Relaxed structures: P63/mmc Ta2AlC(0001) on Fd-3m LuRh2(111)

3 cells of Ta2AlC(0001) on 1 of LuRh2(111), with [01-10] along [10-1]; the film is strained by −1.7% and −1.7% in the plane and +1.6% along its normal. The learned potential PET-MAD placed the film on the substrate, for up to three pairs of terminations. DFT then relaxed up to 6 Å on each side of the interface, with the rest of the substrate held and the rest of the film rigid, and the same atoms of each slab alone.

The interface (6 Al, 6 C, 6 Lu, 12 Rh and 12 Ta atoms), relaxed in r2SCAN+rVV10:
42
Lattice="5.2251 0 0 -2.6126 4.5251 0 0 0 38.4" pbc="T T F"
Lu 2.609 1.504 6.707
Rh 2.607 4.519 7.003
Lu 0.001 3.01 7.806
Rh 1.293 0.747 9.192
Rh 3.931 0.742 9.196
Rh 2.618 3.03 9.193
Lu 0 3.016 10.9
Rh 2.613 1.51 11.316
Lu 0 0 11.878
Rh 2.617 0.013 13.459
Rh 1.302 2.255 13.463
Rh 3.9 2.277 13.464
Lu 5.215 0.015 15.062
Rh -0.007 3.027 15.564
Lu 2.606 1.527 16.264
Rh 0.261 1.529 17.734
Rh -1.444 3.556 17.725
Rh 1.159 4.018 17.74
Ta 2.59 1.518 19.726
Ta 5.204 0.008 19.897
Ta -0.023 3.021 19.891
C 1.738 0.032 21.116
C 4.308 1.517 21.118
C 1.735 3.002 21.116
Ta 3.464 0.011 22.39
Ta 0.856 1.515 22.394
Ta 3.462 3.02 22.395
Al 5.208 0.009 24.649
Al 2.596 1.518 24.649
Al -0.017 3.026 24.649
Ta 3.464 0.009 26.898
Ta 0.851 1.518 26.898
Ta 3.464 3.026 26.898
C 1.723 0.009 28.188
C 4.335 1.517 28.188
C 1.723 3.025 28.188
Ta 5.205 0.009 29.461
Ta 2.593 1.518 29.461
Ta -0.02 3.026 29.461
Al 3.47 0.005 31.702
Al 0.858 1.513 31.702
Al 3.47 3.021 31.702

The strained slab of P63/mmc Ta2AlC(0001) alone (6 Al, 6 C and 12 Ta atoms), relaxed in r2SCAN+rVV10:
24
Lattice="5.2251 0 0 -2.6126 4.5251 0 0 0 25.6" pbc="T T F"
Ta 5.202 0.001 6.912
Ta 2.59 1.509 6.912
Ta -0.023 3.017 6.912
C 1.724 0.01 8.144
C 4.337 1.518 8.144
C 1.724 3.027 8.144
Ta 3.468 0.014 9.428
Ta 0.855 1.522 9.428
Ta 3.468 3.03 9.428
Al 5.209 0.013 11.687
Al 2.597 1.521 11.687
Al -0.016 3.029 11.687
Ta 3.465 0.013 13.936
Ta 0.852 1.521 13.936
Ta 3.465 3.029 13.936
C 1.724 0.012 15.225
C 4.336 1.52 15.225
C 1.724 3.029 15.225
Ta 5.206 0.013 16.499
Ta 2.594 1.521 16.499
Ta -0.019 3.03 16.499
Al 3.471 0.008 18.74
Al 0.859 1.516 18.74
Al 3.471 3.025 18.74

The interface (6 Al, 6 C, 6 Lu, 12 Rh and 12 Ta atoms), relaxed in r2SCAN+rVV10:
42
Lattice="5.2251 0 0 -2.6126 4.5251 0 0 0 38.4" pbc="T T F"
Lu 2.609 1.504 6.822
Rh 2.607 4.519 7.118
Lu 0.001 3.01 7.921
Rh 1.293 0.747 9.307
Rh 3.931 0.742 9.311
Rh 2.618 3.03 9.308
Lu 0 3.016 11.015
Rh 2.613 1.51 11.431
Lu 0 0 11.993
Rh 2.628 0.009 13.58
Rh 1.298 2.24 13.585
Rh 3.894 2.279 13.591
Lu 5.217 0.004 15.199
Rh -0.001 3.025 15.685
Lu 2.609 1.511 16.288
Rh 0.374 1.513 17.825
Rh -1.499 3.447 17.82
Rh 1.11 4.098 17.832
Al 2.611 1.514 19.393
Al 0 0 19.774
Al -0.008 3.019 19.763
Ta 3.471 0.009 21.939
Ta 0.881 1.508 21.938
Ta 3.472 2.998 21.94
C -0.865 1.508 23.208
C 1.737 3.026 23.207
C -0.878 4.52 23.206
Ta 0.001 0.008 24.488
Ta 2.614 1.516 24.492
Ta 0.002 3.024 24.486
Al 3.482 0.003 26.737
Al 0.87 1.511 26.737
Al -1.743 3.019 26.737
Ta -0.001 0.005 28.972
Ta 2.612 1.514 28.972
Ta -0.001 3.022 28.972
C 1.741 0.005 30.27
C -0.871 1.513 30.27
C 1.741 3.022 30.27
Ta 3.482 0.006 31.565
Ta 0.869 1.514 31.565
Ta -1.743 3.022 31.565

The strained slab of P63/mmc Ta2AlC(0001) alone (6 Al, 6 C and 12 Ta atoms), relaxed in r2SCAN+rVV10:
24
Lattice="5.2251 0 0 -2.6126 4.5251 0 0 0 25.6" pbc="T T F"
Al 2.61 1.505 6.881
Al -0.003 3.012 6.882
Al 2.61 4.522 6.882
Ta 0.863 1.498 9.122
Ta 3.475 3.007 9.122
Ta 0.863 4.515 9.122
C 4.349 1.504 10.4
C 1.737 3.012 10.4
C -0.876 4.521 10.4
Ta 0 0.004 11.682
Ta 2.612 1.512 11.682
Ta 0 3.021 11.682
Al 0.866 1.504 13.92
Al 3.478 3.013 13.92
Al 0.866 4.521 13.92
Ta 2.608 1.507 16.154
Ta -0.005 3.015 16.154
Ta 2.608 4.523 16.154
C 4.35 1.506 17.453
C 1.737 3.015 17.453
C -0.875 4.523 17.453
Ta 0.865 1.507 18.747
Ta 3.478 3.016 18.747
Ta 0.865 4.524 18.747

The interface (6 Al, 6 C, 6 Lu, 12 Rh and 12 Ta atoms), relaxed in r2SCAN+rVV10:
42
Lattice="5.2251 0 0 -2.6126 4.5251 0 0 0 40.32" pbc="T T F"
Rh -2.604 4.523 7.439
Lu 0.002 3.005 7.949
Rh 1.31 0.738 9.523
Rh 3.924 0.755 9.518
Rh 2.605 3.012 9.511
Lu 0.001 3.009 11.111
Rh 2.615 1.505 11.65
Lu 2.613 4.518 12.137
Rh 2.613 0 13.783
Rh -1.306 2.263 13.783
Rh 1.306 2.263 13.783
Lu 2.58 4.506 15.294
Rh 0.034 3.021 15.979
Lu 2.579 1.4 16.291
Rh 0.013 1.14 17.943
Lu -1.241 3.466 18.378
Rh 1.358 3.429 18.771
Rh 2.677 1.175 18.982
Ta 0.091 1.09 20.846
Ta 2.683 2.613 21.074
Ta 0.093 4.103 21.09
C 1.804 1.107 22.29
C -0.776 2.583 22.289
C 1.834 4.146 22.295
Ta 3.574 1.11 23.578
Ta 0.949 2.604 23.575
Ta -1.661 4.127 23.573
Al 0.083 1.109 25.824
Al 2.695 2.617 25.824
Al 0.083 4.125 25.824
Ta 3.564 1.109 28.073
Ta 0.951 2.617 28.073
Ta -1.662 4.125 28.073
C 1.823 1.108 29.363
C -0.79 2.616 29.363
C 1.822 4.125 29.363
Ta 0.08 1.109 30.636
Ta 2.692 2.617 30.636
Ta 0.08 4.126 30.636
Al 3.57 1.104 32.877
Al 0.958 2.612 32.877
Al -1.655 4.121 32.877
